Relaxed point defects in W9C4 (R32)

Each is one defect in a periodic cell, named by the atoms that it adds and removes. Nearby atoms may have rearranged, and its site needn't be the most stable one. Unless it was free, the lattice is the bulk crystal's, which may come from another functional.

One interstitial H atom (C16HW36), relaxed in r2SCAN with the lattice free:
53
Lattice="-8.9974 0 0 4.4987 7.792 0 -22.4935 -12.9866 -9.4797" pbc="T T T"
W -25.558 -9.557 -8.303
W -19.435 -9.567 -8.303
W -22.479 -9.526 -8.337
W -23.999 -6.942 -8.337
W -21.001 -6.917 -8.337
W -17.999 -6.922 -8.285
W -22.487 -4.26 -8.303
W -19.486 -4.332 -8.285
W -16.499 -4.339 -8.285
C -22.493 -7.795 -7.126
C -16.485 -7.794 -7.12
C -20.998 -5.207 -7.12
C -16.501 -2.592 -7.12
W -14.99 -3.467 -5.958
W -11.998 -3.461 -5.958
W -13.499 -0.872 -5.958
W -13.482 -6.068 -5.907
W -19.434 -6.022 -5.934
W -16.561 -6.032 -5.934
W -17.989 -3.539 -5.934
W -16.505 -0.878 -5.907
W -10.5 -0.855 -5.907
C -14.999 -5.207 -4.757
C -13.496 -2.6 -4.755
C -10.487 -2.598 -4.757
C -15.002 0.005 -4.757
W -16.5 -4.327 -3.597
W -13.486 -4.341 -3.561
W -10.499 -4.339 -3.597
W -15.009 -1.739 -3.561
W -11.993 -1.721 -3.561
W -8.996 -1.664 -3.571
W -10.436 0.826 -3.571
W -7.56 0.829 -3.571
W -13.489 0.865 -3.597
C -7.511 -2.608 -2.385
C -11.996 0.013 -2.385
C -7.484 2.587 -2.385
C -4.498 2.594 -2.389
H -13.496 -2.6 -2.028
W -10.487 -0.872 -1.22
W -7.5 -0.859 -1.22
W -4.48 -0.888 -1.172
W -9.005 1.722 -1.22
W -5.999 1.736 -1.173
W -3.005 1.724 -1.173
W -7.524 4.32 -1.172
W -4.491 4.323 -1.173
W -1.491 4.351 -1.172
C -8.997 -0.003 -0.015
C -5.999 0.002 -0.003
C -1.503 2.591 -0.003
C -5.993 5.19 -0.003
